Relaxed point defects in NbSi2 (P6422)

Each is one defect in a periodic cell, named by the atoms that it adds and removes. Nearby atoms may have rearranged, and its site needn't be the most stable one. Unless it was free, the lattice is the bulk crystal's, which may come from another functional.

One Nb vacancy (Nb23Si48), relaxed in r2SCAN:
71
Lattice="4.7959 8.3067 0 4.7959 -8.3067 0 0 0 -13.1576" pbc="T T T"
Nb 4.796 -4.153 -13.155
Si 4.743 1.271 -13.144
Si 4.849 7.036 -13.144
Nb 3.625 -6.239 -10.976
Si 6.056 -4.821 -10.97
Si 3.536 -3.486 -10.97
Nb 5.966 -2.068 -10.976
Si 8.439 -0.67 -10.957
Si 3.504 -0.646 -11.04
Si 1.292 0.646 -11.04
Si 5.949 0.67 -10.957
Si 6.06 3.482 -10.974
Si 3.532 4.825 -10.974
Nb 3.601 2.091 -10.943
Nb 5.991 6.216 -10.943
Si 3.544 -4.822 -8.777
Si 6.048 -3.485 -8.777
Nb 3.595 -2.075 -8.773
Nb 8.391 -2.076 -8.767
Si 5.924 -0.66 -8.773
Si 1.141 -0.646 -8.784
Si 3.655 0.646 -8.784
Si 8.464 0.66 -8.773
Nb 1.201 2.075 -8.773
Nb 5.997 2.076 -8.767
Si 3.538 3.493 -8.765
Si 6.053 4.814 -8.765
Si 4.804 -6.988 -6.575
Nb 4.796 -4.153 -6.579
Si 2.398 -2.833 -6.579
Si 7.194 -2.838 -6.579
Si 4.788 -1.319 -6.575
Nb 2.398 0 -6.579
Nb 7.194 0 -6.579
Si 4.788 1.319 -6.583
Si 2.398 2.833 -6.579
Si 7.194 2.838 -6.579
Nb 4.796 4.153 -6.578
Si 4.804 6.988 -6.583
Si 6.053 -4.814 -4.392
Si 3.538 -3.493 -4.392
Nb 1.201 -2.075 -4.385
Nb 5.997 -2.076 -4.39
Si 8.464 -0.66 -4.384
Si 3.655 -0.646 -4.373
Si 1.141 0.646 -4.373
Si 5.924 0.66 -4.384
Nb 3.595 2.075 -4.385
Nb 8.391 2.076 -4.39
Si 6.048 3.485 -4.381
Si 3.544 4.822 -4.381
Nb 5.991 -6.216 -2.214
Si 3.532 -4.825 -2.183
Si 6.06 -3.482 -2.183
Nb 3.601 -2.091 -2.214
Si 5.949 -0.67 -2.201
Si 8.439 0.67 -2.201
Nb 5.966 2.068 -2.182
Si 3.536 3.486 -2.188
Si 6.056 4.821 -2.188
Nb 3.625 6.239 -2.182
Si 1.292 -0.646 -2.117
Si 3.504 0.646 -2.117
Si 4.849 -7.036 -0.014
Si 2.398 -2.822 0
Si 7.194 -2.829 0
Si 4.743 -1.271 -0.014
Nb 7.194 0 0
Si 2.398 2.822 0
Si 7.194 2.829 0
Nb 4.796 4.153 -0.003

One Si vacancy (Nb24Si47), relaxed in r2SCAN:
71
Lattice="4.7959 8.3067 0 4.7959 -8.3067 0 0 0 -13.1576" pbc="T T T"
Nb 2.429 -0.002 -13.153
Si 2.296 2.762 -13.142
Si 6.007 -4.86 -10.989
Si 3.536 -3.494 -10.963
Nb 5.996 -2.081 -10.971
Si 3.636 -0.656 -10.953
Si 8.473 -0.63 -11.011
Si 1.115 0.691 -11.014
Si 5.932 0.66 -10.966
Nb 3.595 2.075 -10.957
Si 6.07 3.486 -10.983
Si 3.53 4.803 -10.973
Nb 5.988 6.22 -10.964
Nb 8.374 2.068 -10.926
Si 3.554 -4.819 -8.774
Si 6.054 -3.5 -8.781
Nb 3.596 -2.078 -8.768
Si 5.94 -0.665 -8.775
Si 1.152 -0.64 -8.802
Si 3.656 0.657 -8.772
Si 8.452 0.654 -8.768
Nb 1.203 2.077 -8.76
Nb 6.009 2.075 -8.775
Si 3.543 3.494 -8.773
Si 6.049 4.807 -8.772
Nb 3.605 6.229 -8.781
Si 4.796 -6.996 -6.579
Nb 4.796 -4.156 -6.579
Si 2.396 -2.833 -6.574
Si 7.196 -2.833 -6.584
Si 4.796 -1.32 -6.579
Nb 2.399 0 -6.581
Nb 7.192 0 -6.577
Si 4.796 1.322 -6.579
Si 2.399 2.838 -6.576
Si 7.193 2.838 -6.582
Nb 4.796 4.157 -6.579
Si 4.796 6.988 -6.579
Si 6.038 -4.819 -4.384
Si 3.537 -3.5 -4.377
Nb 5.996 -2.078 -4.389
Si 3.651 -0.665 -4.382
Si 8.439 -0.64 -4.356
Si 1.14 0.654 -4.39
Si 5.936 0.657 -4.386
Nb 3.582 2.075 -4.383
Nb 8.389 2.077 -4.398
Si 6.049 3.494 -4.384
Si 3.543 4.807 -4.385
Nb 5.987 6.229 -4.377
Si 3.584 -4.86 -2.168
Si 6.056 -3.494 -2.194
Nb 3.596 -2.081 -2.187
Si 5.955 -0.656 -2.204
Si 3.66 0.66 -2.192
Nb 1.217 2.068 -2.232
Nb 5.996 2.075 -2.2
Si 3.522 3.486 -2.174
Si 6.061 4.803 -2.185
Nb 3.603 6.22 -2.194
Si 1.119 -0.63 -2.147
Si 8.477 0.691 -2.143
Nb 4.796 -4.083 0
Si 2.386 -2.836 -0.001
Si 7.206 -2.836 0.001
Si 4.796 -1.285 0
Nb 7.163 -0.002 -0.004
Si 4.796 1.343 0
Si 7.296 2.762 -0.015
Nb 4.796 4.156 0
Si 4.796 7.039 0
